Relaxed point defects in Na2NbTaTe4 (Pmmn)

Each is one defect in a periodic cell, named by the atoms that it adds and removes. Nearby atoms may have rearranged, and its site needn't be the most stable one. Unless it was free, the lattice is the bulk crystal's, which may come from another functional.

Ta in place of one Na atom (Na15Nb8Ta9Te32, charge -1, atomic moments summing to 0.6 μB), loosely relaxed in r2SCAN+rVV10:
64
Lattice="-7.5803 0 6.5664 7.5803 0 6.5664 0 16.0325 0" pbc="T T T"
Ta 0.948 0.014 1.605
Nb 0.95 3.941 1.637
Na 0.949 8.017 1.638
Ta 0.949 12.094 1.615
Te -0.94 10.318 2.708
Te 2.836 10.32 2.711
Te -0.894 13.925 2.69
Te 2.793 13.927 2.688
Te 0.947 2.108 3.776
Te -2.869 2.202 3.85
Te 0.948 5.718 3.824
Te -2.857 5.714 3.85
Na -0.927 0.003 4.874
Na 2.823 0.002 4.872
Ta -0.94 3.943 4.899
Ta 2.835 3.942 4.899
Na -4.728 8.035 4.925
Na -0.952 8.016 4.92
Na 2.847 8.015 4.919
Nb -0.919 12.084 4.897
Nb 2.817 12.085 4.898
Ta -4.776 3.948 4.973
Nb -4.737 12.087 4.961
Na -4.759 16.017 4.963
Te -6.631 10.305 6.029
Te -2.828 10.307 6.016
Te 0.949 10.289 6.017
Te 4.726 10.304 6.015
Te -2.821 13.85 6.007
Te 0.948 13.844 6.027
Te 4.72 13.851 6.006
Te -6.631 13.942 6.077
Te -4.789 2.093 7.139
Te 6.684 2.096 7.145
Te -0.955 2.207 7.096
Te 2.851 2.205 7.098
Te -4.747 5.734 7.122
Te -0.96 5.721 7.091
Te 2.852 5.72 7.091
Te 6.645 5.732 7.123
Na -2.873 0.012 8.206
Na 0.944 0.009 8.202
Na 4.775 0.005 8.207
Nb -2.877 3.947 8.215
Nb 4.77 3.948 8.217
Nb 0.947 3.967 8.206
Na -2.829 8.01 8.207
Na 0.947 8.01 8.201
Na 4.723 8.002 8.205
Ta -2.877 12.094 8.172
Ta 0.947 12.066 8.184
Ta 4.775 12.094 8.17
Te -0.962 10.323 9.3
Te 2.86 10.322 9.296
Te -0.953 13.819 9.3
Te 2.849 13.817 9.294
Te -2.816 2.203 10.416
Te 0.949 2.197 10.397
Te -2.828 5.713 10.415
Te 0.95 5.735 10.406
Ta -0.908 3.948 11.54
Na -0.947 8.031 11.491
Nb -0.946 12.087 11.53
Na -0.922 16.026 11.54

Ta in place of one Te atom (Na16Nb8Ta9Te31, charge -1, atomic moments summing to 1.1 μB), relaxed in r2SCAN+rVV10:
64
Lattice="-7.5803 0 6.5664 7.5803 0 6.5664 0 16.0325 0" pbc="T T T"
Ta 0.947 12.019 1.613
Nb 0.947 3.907 1.736
Na 0.947 7.907 1.67
Na 0.946 0.135 1.778
Te -0.94 10.246 2.71
Te 2.835 10.247 2.707
Te -0.95 13.771 2.712
Te 2.846 13.774 2.709
Te -2.798 2.213 3.8
Te -2.919 5.862 3.768
Te 0.948 5.689 3.912
Ta 0.947 2.688 4.185
Na -4.731 0.021 4.927
Ta -4.702 3.981 4.864
Na -0.936 7.985 4.909
Na 2.831 7.985 4.898
Nb -4.745 12.022 4.928
Nb -0.943 12.007 4.915
Nb 2.84 12.009 4.912
Na -0.903 15.979 4.879
Na 2.802 15.979 4.882
Ta -1.146 4.136 5.011
Ta 3.043 4.133 5.01
Na -4.765 7.995 4.951
Te -6.63 10.24 6.026
Te -2.846 10.243 6.01
Te 0.951 10.234 6.022
Te 4.74 10.242 6.009
Te -6.632 13.811 6.029
Te -2.836 13.787 6.01
Te 0.948 13.77 6.024
Te 4.736 13.786 6.01
Te -0.889 2.213 7.013
Te 2.787 2.212 7.015
Te -4.721 2.226 7.104
Te 6.618 2.227 7.103
Te -4.743 5.705 7.104
Te 6.637 5.708 7.104
Te -0.935 5.858 7.157
Te 2.834 5.858 7.152
Na -2.835 0.02 8.168
Na 4.741 0.02 8.169
Nb -2.775 3.998 8.204
Nb 0.95 4.008 8.162
Nb 4.672 3.998 8.203
Na -2.877 8.024 8.164
Na 4.766 8.028 8.168
Ta -2.842 12.012 8.179
Ta 0.949 12.01 8.188
Ta 4.738 12.011 8.179
Na 0.947 16.028 8.175
Na 0.954 8.03 8.25
Te -0.949 10.253 9.294
Te 2.846 10.255 9.298
Te -0.949 13.776 9.29
Te 2.847 13.778 9.289
Te -2.764 5.862 10.334
Te -2.882 2.211 10.367
Te 0.949 2.234 10.366
Te 0.95 5.72 10.408
Ta -0.981 3.982 11.431
Na -0.947 0.018 11.493
Na -0.914 7.998 11.512
Nb -0.938 12.019 11.494

Ta in place of one Te atom (Na16Nb8Ta9Te31, charge -3), relaxed in r2SCAN+rVV10:
64
Lattice="-7.5803 0 6.5664 7.5803 0 6.5664 0 16.0325 0" pbc="T T T"
Ta 0.948 12.039 1.635
Nb 0.948 4.05 1.661
Na 0.948 8.073 1.66
Na 0.95 16.001 1.734
Te -0.955 10.257 2.764
Te 2.85 10.255 2.766
Te -0.92 13.79 2.86
Te 2.816 13.789 2.859
Te 0.948 2.275 3.85
Te -2.829 2.263 3.865
Te -2.834 5.783 3.867
Te 0.949 5.813 3.868
Na -4.797 8.049 4.859
Na -4.766 16.009 4.883
Ta -4.742 4.023 4.952
Ta -0.93 4.027 4.976
Ta 2.828 4.028 4.975
Na -0.964 8.102 4.96
Na 2.855 8.105 4.973
Nb -1.275 11.932 5.041
Nb 3.168 11.932 5.042
Nb -4.759 12.035 4.978
Na -0.888 15.995 5.02
Na 2.781 15.995 5.011
Ta 0.947 13.225 5.234
Te 0.946 10.345 5.893
Te -6.633 10.263 6.04
Te -3.008 10.097 6.112
Te 4.901 10.101 6.115
Te -6.634 13.825 6.055
Te -2.927 13.875 6.09
Te 4.82 13.877 6.09
Te -0.948 2.243 7.14
Te 2.847 2.243 7.137
Te -4.746 2.258 7.129
Te 6.645 2.256 7.127
Te -4.744 5.811 7.114
Te -0.944 5.818 7.13
Te 2.841 5.817 7.132
Te 6.64 5.811 7.114
Na 0.955 15.674 7.727
Ta 0.95 12.168 7.955
Na 0.945 8.146 8.135
Nb -2.845 4.043 8.223
Nb 0.949 4.023 8.2
Nb 4.744 4.04 8.222
Ta -2.908 12.009 8.167
Ta 4.801 12.012 8.168
Na -2.846 8.041 8.295
Na 4.741 8.041 8.295
Na -2.866 16.024 8.262
Na 4.761 16.026 8.263
Te -0.902 10.345 9.241
Te 2.797 10.343 9.241
Te -0.956 13.79 9.242
Te 2.853 13.791 9.248
Te -2.853 2.265 10.429
Te 0.95 2.253 10.392
Te -2.85 5.786 10.436
Te 0.947 5.784 10.396
Na -0.889 8.055 11.43
Na -0.917 16.008 11.435
Ta -0.942 4.023 11.518
Nb -0.928 12.036 11.545

Ta in place of one Te atom (Na16Nb8Ta9Te31, charge -2, atomic moments summing to 1.8 μB), relaxed in r2SCAN+rVV10:
64
Lattice="-7.5803 0 6.5664 7.5803 0 6.5664 0 16.0325 0" pbc="T T T"
Ta 0.947 12.023 1.611
Na 0.944 7.884 1.7
Na 0.953 0.244 1.899
Nb 0.949 3.82 1.885
Te -0.944 10.251 2.702
Te 2.837 10.25 2.703
Te -0.947 13.785 2.699
Te 2.842 13.782 2.702
Te -2.943 5.905 3.742
Te -2.845 2.183 3.772
Te 0.949 5.673 3.959
Ta 0.95 2.68 4.424
Na -4.744 0.028 4.946
Ta -4.68 3.987 4.861
Na -0.936 7.97 4.882
Na 2.826 7.977 4.889
Nb -4.746 12.024 4.921
Nb -0.941 12.015 4.902
Nb 2.834 12.014 4.905
Na -0.916 15.999 4.855
Na 2.807 15.995 4.859
Ta -1.216 4.13 4.955
Ta 3.116 4.134 4.954
Na -4.775 7.978 4.968
Te -6.631 10.24 6.024
Te -2.843 10.247 6.001
Te 0.944 10.234 6.014
Te 4.739 10.247 6
Te -6.633 13.813 6.028
Te -2.836 13.79 6.006
Te 0.946 13.781 6.017
Te 4.734 13.789 6
Te -0.883 2.208 6.983
Te 2.781 2.211 6.981
Te -4.714 2.226 7.111
Te 6.616 2.224 7.106
Te -4.779 5.677 7.137
Te 6.676 5.676 7.134
Te -0.937 5.842 7.122
Te 2.836 5.842 7.123
Na 4.728 0.028 8.139
Na -2.879 8.008 8.133
Na 4.775 8.006 8.134
Na -2.833 0.026 8.152
Na 0.955 0.025 8.17
Nb -2.756 4.003 8.199
Nb 0.949 3.998 8.162
Nb 4.656 4.001 8.196
Na 0.95 7.997 8.24
Ta -2.841 12.016 8.175
Ta 0.95 12.015 8.179
Ta 4.737 12.017 8.172
Te -0.945 10.255 9.286
Te 2.843 10.256 9.287
Te -0.944 13.783 9.281
Te 2.844 13.784 9.284
Te -2.84 2.183 10.342
Te -2.739 5.909 10.311
Te 0.952 2.245 10.383
Te 0.95 5.716 10.41
Ta -1.002 3.987 11.425
Na -0.933 0.029 11.499
Na -0.901 7.979 11.535
Nb -0.937 12.023 11.485

Ta in place of one Te atom (Na16Nb8Ta9Te31, charge -4, atomic moments summing to 0.5 μB), relaxed in r2SCAN+rVV10:
64
Lattice="-7.5803 0 6.5664 7.5803 0 6.5664 0 16.0325 0" pbc="T T T"
Ta 0.948 12.048 1.634
Nb 0.949 4.031 1.676
Na 0.947 8.085 1.67
Na 0.949 15.989 1.733
Te -0.958 10.268 2.764
Te 2.854 10.265 2.765
Te -0.924 13.798 2.851
Te 2.817 13.797 2.852
Te -2.826 2.255 3.868
Te 0.947 2.261 3.866
Te -2.832 5.777 3.867
Te 0.946 5.809 3.872
Na -4.795 8.05 4.859
Na -4.774 16.01 4.878
Ta -4.735 4.017 4.956
Ta -0.929 4.021 4.987
Ta 2.823 4.022 4.985
Na -0.949 8.1 4.963
Na 2.834 8.1 4.97
Nb -4.732 12.04 5.01
Na -0.883 15.985 5.012
Na 2.779 15.987 5.01
Nb -1.275 11.945 5.052
Nb 3.167 11.945 5.051
Ta 0.946 13.252 5.193
Te 0.945 10.344 5.875
Te -6.633 10.271 6.039
Te -6.634 13.825 6.045
Te -2.999 10.081 6.111
Te 4.89 10.083 6.109
Te -2.92 13.901 6.092
Te 4.814 13.902 6.091
Te -4.746 2.243 7.133
Te -0.946 2.224 7.145
Te 2.841 2.226 7.142
Te 6.646 2.242 7.129
Te -4.745 5.805 7.125
Te -0.943 5.824 7.133
Te 2.842 5.822 7.134
Te 6.644 5.804 7.121
Na 0.951 15.66 7.732
Ta 0.95 12.228 7.867
Na 0.952 8.153 8.115
Ta -2.908 12.015 8.144
Ta 4.801 12.016 8.144
Nb -2.846 4.029 8.226
Nb 0.948 4.018 8.186
Nb 4.745 4.027 8.223
Na -2.833 8.048 8.31
Na 4.739 8.048 8.302
Na -2.858 16.015 8.277
Na 4.75 16.022 8.272
Te -0.888 10.363 9.237
Te 2.787 10.361 9.239
Te -0.951 13.783 9.259
Te 2.848 13.785 9.261
Te -2.859 2.255 10.433
Te 0.95 2.254 10.389
Te -2.852 5.779 10.438
Te 0.947 5.775 10.397
Na -0.891 8.058 11.421
Na -0.911 16.009 11.433
Ta -0.949 4.015 11.52
Nb -0.955 12.039 11.576

Nb in place of one Na atom (Na15Nb9Ta8Te32, charge +2, atomic moments summing to 1.6 μB), loosely relaxed in r2SCAN+rVV10:
64
Lattice="-7.5803 0 6.5664 7.5803 0 6.5664 0 16.0325 0" pbc="T T T"
Nb 0.948 0.014 1.63
Nb 0.95 3.912 1.643
Na 0.949 8.016 1.637
Ta 0.948 12.114 1.604
Te -0.936 10.341 2.712
Te 2.832 10.341 2.711
Te -0.92 13.91 2.708
Te 2.815 13.91 2.708
Te 0.949 2.126 3.82
Te -2.863 2.193 3.845
Te -2.857 5.696 3.84
Te 0.948 5.693 3.825
Na -0.954 0.005 4.933
Na 2.85 0.004 4.934
Ta -0.953 3.938 4.912
Ta 2.85 3.938 4.912
Na -4.734 8.032 4.927
Na -0.948 8.017 4.913
Na 2.845 8.015 4.911
Nb -0.924 12.099 4.911
Nb 2.82 12.099 4.911
Na -4.731 16.02 4.9
Ta -4.766 3.937 4.96
Nb -4.727 12.098 4.953
Te -6.63 10.326 6.026
Te -2.831 10.323 6.02
Te 0.948 10.304 6.013
Te 4.726 10.321 6.02
Te -6.634 13.925 6.033
Te -2.826 13.861 6.015
Te 0.948 13.858 6.033
Te 4.722 13.861 6.014
Te -4.753 2.109 7.124
Te 6.653 2.111 7.122
Te -0.94 2.201 7.101
Te 2.835 2.201 7.1
Te -4.75 5.706 7.119
Te -0.957 5.713 7.092
Te 2.854 5.713 7.093
Te 6.648 5.704 7.121
Na -2.802 0.004 8.214
Na 0.946 0.005 8.205
Na 4.702 0.009 8.209
Nb -2.862 3.936 8.205
Nb 4.759 3.934 8.206
Nb 0.948 3.963 8.208
Na -2.838 8.011 8.205
Na 0.949 8.013 8.203
Na 4.735 8.01 8.206
Ta -2.864 12.101 8.178
Ta 0.949 12.072 8.175
Ta 4.761 12.1 8.177
Te -0.959 10.335 9.299
Te 2.856 10.336 9.299
Te -0.941 13.819 9.293
Te 2.839 13.822 9.291
Te -2.821 2.194 10.41
Te 0.947 2.19 10.389
Te -2.827 5.697 10.406
Te 0.95 5.718 10.409
Ta -0.917 3.938 11.525
Na -0.941 8.031 11.498
Nb -0.957 12.095 11.521
Na -0.956 16.021 11.465

Nb in place of one Na atom (Na15Nb9Ta8Te32, charge +4), relaxed in r2SCAN+rVV10:
64
Lattice="-7.5803 0 6.5664 7.5803 0 6.5664 0 16.0325 0" pbc="T T T"
Nb 0.949 0.006 1.633
Nb 0.948 3.908 1.557
Ta 0.948 12.117 1.6
Na 0.947 8.035 1.661
Te -0.934 10.357 2.72
Te 2.831 10.357 2.718
Te -0.886 13.933 2.699
Te 2.783 13.932 2.7
Te 0.949 2.129 3.755
Te -2.864 2.218 3.838
Te -2.859 5.646 3.832
Te 0.949 5.648 3.809
Na -0.946 0.015 4.906
Na 2.843 0.015 4.904
Na -4.73 8.024 4.911
Na -0.951 8.002 4.894
Na 2.848 8.004 4.895
Nb -0.921 12.119 4.912
Nb 2.819 12.117 4.911
Na -4.731 16.029 4.877
Ta -4.774 3.922 5.049
Ta -0.935 3.916 4.968
Ta 2.832 3.916 4.968
Nb -4.75 12.119 4.988
Te -6.631 10.319 6.028
Te -2.829 10.332 6.012
Te 0.949 10.307 6.005
Te 4.728 10.331 6.012
Te -2.826 13.88 6.011
Te 0.95 13.876 6.032
Te 4.721 13.88 6.011
Te -6.631 13.974 6.071
Te -4.782 2.03 7.144
Te 6.68 2.03 7.144
Te -0.945 2.155 7.111
Te 2.84 2.155 7.11
Te -4.752 5.746 7.131
Te -0.971 5.729 7.098
Te 2.869 5.729 7.099
Te 6.648 5.746 7.131
Nb -2.887 3.917 8.133
Nb 4.783 3.916 8.133
Nb 0.948 3.954 8.134
Na -2.837 8.031 8.226
Na 0.948 8.03 8.218
Na 4.733 8.032 8.227
Ta -2.884 12.112 8.164
Ta 0.949 12.08 8.168
Ta 4.782 12.112 8.164
Na -2.815 16.02 8.236
Na 0.947 16.022 8.23
Na 4.708 16.022 8.235
Te -0.968 10.36 9.308
Te 2.866 10.36 9.308
Te -0.948 13.818 9.296
Te 2.846 13.818 9.296
Te -2.819 2.218 10.402
Te 0.947 2.219 10.382
Te -2.826 5.646 10.399
Te 0.95 5.675 10.4
Na -0.955 16.028 11.445
Na -0.949 8.023 11.475
Ta -0.91 3.923 11.615
Nb -0.933 12.12 11.555

Nb in place of one Na atom (Na15Nb9Ta8Te32, charge -2), loosely relaxed in r2SCAN+rVV10:
64
Lattice="-7.5803 0 6.5664 7.5803 0 6.5664 0 16.0325 0" pbc="T T T"
Nb 0.947 0.028 1.602
Nb 0.949 3.917 1.631
Na 0.95 8.017 1.638
Ta 0.948 12.106 1.611
Te -0.928 10.304 2.704
Te 2.826 10.307 2.707
Te -0.918 13.911 2.698
Te 2.816 13.91 2.697
Te 0.949 2.111 3.8
Te -2.876 2.217 3.85
Te 0.948 5.73 3.803
Te -2.869 5.733 3.855
Na -0.933 0.009 4.859
Na 2.825 0.004 4.861
Ta -0.943 3.962 4.883
Ta 2.84 3.961 4.881
Na -4.731 8.034 4.928
Na -0.948 8.009 4.913
Na 2.845 8.009 4.912
Nb -0.908 12.064 4.897
Nb 2.806 12.066 4.899
Ta -4.792 3.966 4.975
Nb -4.74 12.069 4.979
Na -4.765 16.022 4.984
Te -6.629 10.283 6.043
Te -2.819 10.284 6.012
Te 0.95 10.267 6.021
Te 4.719 10.281 6.011
Te -2.817 13.838 6.007
Te 0.947 13.838 6.024
Te 4.716 13.837 6.01
Te -6.63 13.932 6.063
Te -4.765 2.105 7.126
Te 6.662 2.106 7.124
Te -0.958 2.229 7.092
Te 2.851 2.229 7.091
Te -4.761 5.747 7.128
Te -0.961 5.734 7.087
Te 2.853 5.732 7.084
Te 6.658 5.746 7.129
Na -2.883 0.01 8.208
Na 0.944 0.013 8.2
Na 4.784 0.013 8.204
Nb -2.879 3.971 8.226
Nb 0.947 3.985 8.211
Nb 4.774 3.971 8.225
Na -2.832 8.008 8.208
Na 0.948 8.01 8.201
Na 4.722 8 8.205
Ta -2.881 12.074 8.165
Ta 0.95 12.054 8.18
Ta 4.78 12.073 8.165
Te -0.961 10.315 9.304
Te 2.86 10.315 9.303
Te -0.955 13.8 9.302
Te 2.853 13.802 9.3
Te -2.809 2.214 10.416
Te 0.945 2.199 10.4
Te -2.815 5.735 10.421
Te 0.95 5.76 10.403
Ta -0.894 3.968 11.54
Na -0.942 8.032 11.497
Nb -0.941 12.068 11.547
Na -0.922 16.018 11.556

Nb in place of one Na atom (Na15Nb9Ta8Te32, charge -4), relaxed in r2SCAN+rVV10:
64
Lattice="-7.5803 0 6.5664 7.5803 0 6.5664 0 16.0325 0" pbc="T T T"
Nb 0.945 0.193 1.576
Nb 0.947 3.891 1.629
Na 0.954 7.985 1.603
Ta 0.949 12.039 1.629
Te -0.845 13.962 2.647
Te 2.743 13.965 2.647
Te -0.929 10.224 2.688
Te 2.829 10.225 2.687
Te 0.951 2.086 3.814
Te 0.949 5.729 3.795
Te -2.886 2.198 3.852
Te -2.877 5.743 3.863
Nb -0.912 12.084 4.764
Nb 2.807 12.086 4.765
Ta -0.948 3.951 4.852
Ta 2.845 3.951 4.855
Na -0.95 8.027 4.919
Na 2.846 8.03 4.921
Na -0.937 16.014 4.869
Na 2.836 16.014 4.88
Ta -4.813 3.955 4.968
Na -4.716 8.049 4.971
Nb -4.78 12.086 4.99
Na -4.753 15.997 5.004
Te -6.631 10.249 6.037
Te -2.815 10.325 6.036
Te 0.948 10.327 6.017
Te 4.712 10.325 6.036
Te -2.801 13.818 6.021
Te 0.947 13.809 6.025
Te 4.699 13.816 6.023
Te -6.632 13.94 6.127
Te -4.748 2.103 7.116
Te 6.641 2.103 7.113
Te -0.956 2.231 7.085
Te 2.853 2.232 7.088
Te -4.759 5.728 7.12
Te -0.953 5.716 7.075
Te 2.849 5.718 7.076
Te 6.657 5.731 7.118
Na -2.878 0.009 8.198
Na 4.776 0.005 8.195
Nb -2.881 3.965 8.243
Nb 0.948 3.973 8.231
Nb 4.778 3.967 8.242
Na -2.837 7.989 8.184
Na 0.944 8.04 8.191
Na 4.737 7.99 8.184
Ta -2.954 12.094 8.246
Ta 4.851 12.092 8.247
Na 0.947 16.03 8.184
Ta 0.949 12.073 8.253
Te -0.981 10.325 9.315
Te 2.876 10.322 9.316
Te -0.974 13.823 9.319
Te 2.871 13.823 9.319
Te -2.799 2.198 10.42
Te 0.948 2.168 10.402
Te -2.809 5.744 10.429
Te 0.949 5.778 10.402
Ta -0.872 3.957 11.532
Na -0.965 8.05 11.528
Nb -0.902 12.086 11.557
Na -0.929 15.998 11.567

Nb in place of one Na atom (Na15Nb9Ta8Te32, charge +1, atomic moments summing to 2.4 μB), relaxed in r2SCAN+rVV10:
64
Lattice="-7.5803 0 6.5664 7.5803 0 6.5664 0 16.0325 0" pbc="T T T"
Nb 0.948 0.004 1.633
Nb 0.949 3.969 1.629
Na 0.948 8.016 1.635
Ta 0.947 12.062 1.621
Te -0.946 10.309 2.717
Te 2.84 10.309 2.719
Te -0.914 13.88 2.702
Te 2.809 13.879 2.704
Te -2.867 2.209 3.846
Te 0.947 2.159 3.797
Te -2.857 5.717 3.84
Te 0.948 5.72 3.829
Na -0.947 0.007 4.913
Na 2.842 0.007 4.914
Ta -0.953 3.955 4.914
Ta 2.85 3.954 4.912
Na -4.731 8.034 4.928
Na -0.95 8.014 4.919
Na 2.845 8.012 4.918
Nb -4.727 12.084 4.95
Nb -0.918 12.079 4.91
Nb 2.814 12.079 4.912
Na -4.731 16.019 4.922
Ta -4.77 3.959 4.96
Te -6.631 10.306 6.02
Te -2.828 10.305 6.015
Te 0.948 10.288 6.021
Te 4.726 10.303 6.015
Te -2.819 13.843 6.012
Te 0.947 13.845 6.032
Te 4.716 13.844 6.012
Te -6.631 13.891 6.057
Te -4.767 2.139 7.129
Te 6.665 2.139 7.128
Te -0.948 2.209 7.098
Te 2.842 2.21 7.099
Te -4.741 5.739 7.114
Te -0.955 5.726 7.097
Te 2.851 5.724 7.096
Te 6.639 5.738 7.113
Na -2.831 0.006 8.208
Na 0.946 0.008 8.205
Na 4.725 0.009 8.206
Nb -2.863 3.954 8.211
Nb 0.947 3.969 8.205
Nb 4.76 3.954 8.209
Na -2.835 8.013 8.204
Na 0.948 8.011 8.203
Na 4.729 8.008 8.204
Ta -2.864 12.079 8.172
Ta 0.948 12.064 8.184
Ta 4.759 12.079 8.171
Te -0.958 10.321 9.299
Te 2.855 10.32 9.298
Te -0.952 13.813 9.292
Te 2.847 13.814 9.291
Te -2.815 2.207 10.413
Te 0.951 2.201 10.396
Te -2.825 5.718 10.407
Te 0.951 5.736 10.404
Ta -0.911 3.958 11.524
Na -0.943 8.033 11.492
Nb -0.956 12.083 11.518
Na -0.944 16.017 11.487

Nb in place of one Na atom (Na15Nb9Ta8Te32, charge -1, atomic moments summing to 0.8 μB), loosely relaxed in r2SCAN+rVV10:
64
Lattice="-7.5803 0 6.5664 7.5803 0 6.5664 0 16.0325 0" pbc="T T T"
Nb 0.949 0.008 1.609
Nb 0.951 3.997 1.636
Na 0.95 8.016 1.637
Ta 0.947 12.044 1.615
Te -0.951 10.297 2.718
Te 2.847 10.3 2.719
Te -0.889 13.885 2.684
Te 2.785 13.883 2.685
Te -2.862 2.21 3.848
Te 0.947 2.151 3.766
Te -2.853 5.723 3.845
Te 0.948 5.739 3.841
Na -0.917 0.001 4.858
Na 2.811 0.001 4.856
Ta -0.942 3.954 4.907
Ta 2.838 3.953 4.905
Na -4.728 8.033 4.919
Na -0.954 8.017 4.93
Na 2.848 8.017 4.928
Nb -0.927 12.072 4.905
Nb 2.825 12.072 4.907
Ta -4.766 3.958 4.965
Nb -4.734 12.078 4.951
Na -4.767 16.026 4.982
Te -6.63 10.287 6.015
Te -2.833 10.298 6.019
Te 0.949 10.285 6.025
Te 4.73 10.294 6.02
Te -2.824 13.842 6.008
Te 0.948 13.835 6.024
Te 4.72 13.843 6.012
Te -6.631 13.902 6.085
Te -4.796 2.135 7.147
Te 6.696 2.138 7.146
Te -0.956 2.205 7.094
Te 2.85 2.205 7.094
Te -0.953 5.728 7.096
Te 2.847 5.726 7.095
Te -4.732 5.753 7.11
Te 6.632 5.751 7.109
Na -2.891 0.006 8.206
Na 0.945 0.009 8.202
Na 4.793 0.014 8.205
Nb -2.867 3.958 8.212
Nb 0.947 3.968 8.207
Nb 4.764 3.958 8.212
Na -2.82 8.012 8.206
Na 0.948 8.009 8.203
Na 4.718 8.001 8.205
Ta -2.868 12.082 8.174
Ta 0.95 12.066 8.187
Ta 4.766 12.081 8.175
Te -0.956 10.318 9.295
Te 2.855 10.315 9.293
Te -0.954 13.819 9.3
Te 2.853 13.821 9.297
Te -2.822 2.208 10.412
Te 0.947 2.204 10.401
Te -2.833 5.724 10.409
Te 0.95 5.739 10.404
Ta -0.919 3.959 11.529
Na -0.95 8.031 11.481
Nb -0.949 12.077 11.522
Na -0.919 16.022 11.555

Nb in place of one Na atom (Na15Nb9Ta8Te32, charge -3, atomic moments summing to 0.8 μB), loosely relaxed in r2SCAN+rVV10:
64
Lattice="-7.5803 0 6.5664 7.5803 0 6.5664 0 16.0325 0" pbc="T T T"
Nb 0.948 0.079 1.576
Na 0.959 8 1.605
Ta 0.951 12.004 1.644
Nb 0.95 3.991 1.658
Te -0.945 10.235 2.711
Te 2.849 10.239 2.711
Te -0.867 13.888 2.661
Te 2.769 13.892 2.662
Te 0.952 2.122 3.783
Te 0.953 5.774 3.823
Te -2.881 2.204 3.857
Te -2.864 5.757 3.853
Ta -0.946 3.971 4.842
Ta 2.847 3.972 4.846
Nb -0.933 12.057 4.837
Nb 2.829 12.058 4.838
Ta -4.792 3.984 4.936
Na -4.726 8.045 4.932
Na -0.942 8.032 4.939
Na 2.856 8.036 4.94
Nb -4.737 12.066 4.945
Na -0.929 16.011 4.857
Na 2.831 16.012 4.883
Na -4.779 16.003 5.006
Te -6.631 10.271 6.012
Te -2.826 10.295 6.031
Te 0.949 10.3 6.026
Te 4.722 10.297 6.038
Te -2.817 13.816 6.026
Te 0.946 13.799 6.03
Te 4.714 13.811 6.032
Te -6.634 13.871 6.115
Te -4.792 2.153 7.123
Te -0.959 2.243 7.074
Te 2.855 2.243 7.079
Te 6.688 2.154 7.123
Te -0.955 5.723 7.081
Te 2.852 5.725 7.083
Te -4.744 5.76 7.104
Te 6.642 5.763 7.111
Na -2.895 0.022 8.188
Na 0.946 0.018 8.182
Na 4.796 0.022 8.193
Nb 0.947 3.986 8.244
Na -2.834 7.988 8.181
Na 0.942 8.022 8.187
Na 4.72 7.989 8.201
Ta -2.892 12.066 8.227
Ta 0.946 12.054 8.242
Ta 4.791 12.065 8.235
Nb -2.872 3.973 8.251
Nb 4.769 3.974 8.252
Te -0.965 10.293 9.304
Te 2.857 10.297 9.304
Te -0.964 13.827 9.304
Te 2.858 13.828 9.305
Te -2.804 2.203 10.423
Te 0.944 2.195 10.411
Te -2.818 5.759 10.415
Te 0.947 5.79 10.406
Ta -0.895 3.987 11.504
Na -0.965 8.046 11.529
Nb -0.947 12.064 11.509
Na -0.921 16.002 11.573

Nb in place of one Te atom (Na16Nb9Ta8Te31, charge -1, atomic moments summing to 1.3 μB), relaxed in r2SCAN+rVV10:
64
Lattice="-7.5803 0 6.5664 7.5803 0 6.5664 0 16.0325 0" pbc="T T T"
Ta 0.948 12.016 1.612
Nb 0.947 3.903 1.738
Na 0.947 7.908 1.68
Na 0.943 0.146 1.794
Te -0.939 10.246 2.714
Te 2.835 10.247 2.711
Te -0.951 13.769 2.708
Te 2.846 13.772 2.706
Te -2.816 2.217 3.801
Te -2.93 5.865 3.764
Te 0.949 5.67 3.916
Nb 0.95 2.68 4.243
Na -4.736 0.014 4.928
Ta -4.715 3.987 4.869
Na -0.935 7.981 4.9
Na 2.825 7.983 4.892
Nb -4.744 12.023 4.926
Nb -0.943 12.01 4.915
Nb 2.839 12.011 4.912
Na -0.914 15.971 4.87
Na 2.817 15.971 4.874
Ta -1.166 4.137 5.008
Ta 3.066 4.136 5.007
Na -4.765 7.997 4.952
Te -6.629 10.24 6.023
Te -2.843 10.243 6.007
Te 0.949 10.234 6.017
Te 4.737 10.241 6.006
Te -6.632 13.808 6.029
Te -2.838 13.784 6.015
Te 0.949 13.773 6.023
Te 4.737 13.783 6.014
Te -0.891 2.214 7.003
Te 2.789 2.212 7.003
Te -4.723 2.223 7.106
Te 6.619 2.226 7.103
Te -4.749 5.708 7.111
Te 6.643 5.71 7.111
Te -0.938 5.86 7.15
Te 2.838 5.86 7.146
Na -2.838 0.021 8.173
Na 4.744 0.021 8.171
Nb -2.777 4 8.199
Nb 0.95 4.005 8.159
Nb 4.673 3.999 8.198
Na -2.877 8.029 8.163
Na 0.955 8.034 8.243
Na 4.766 8.032 8.168
Ta -2.841 12.008 8.181
Ta 0.949 12.009 8.185
Ta 4.738 12.007 8.179
Na 0.946 16.028 8.168
Te -0.947 10.252 9.295
Te 2.844 10.255 9.298
Te -0.947 13.776 9.287
Te 2.845 13.778 9.284
Te -2.753 5.868 10.331
Te -2.864 2.217 10.367
Te 0.948 2.233 10.366
Te 0.95 5.728 10.399
Ta -0.968 3.989 11.434
Na -0.945 0.014 11.495
Na -0.912 8 11.516
Nb -0.939 12.019 11.493
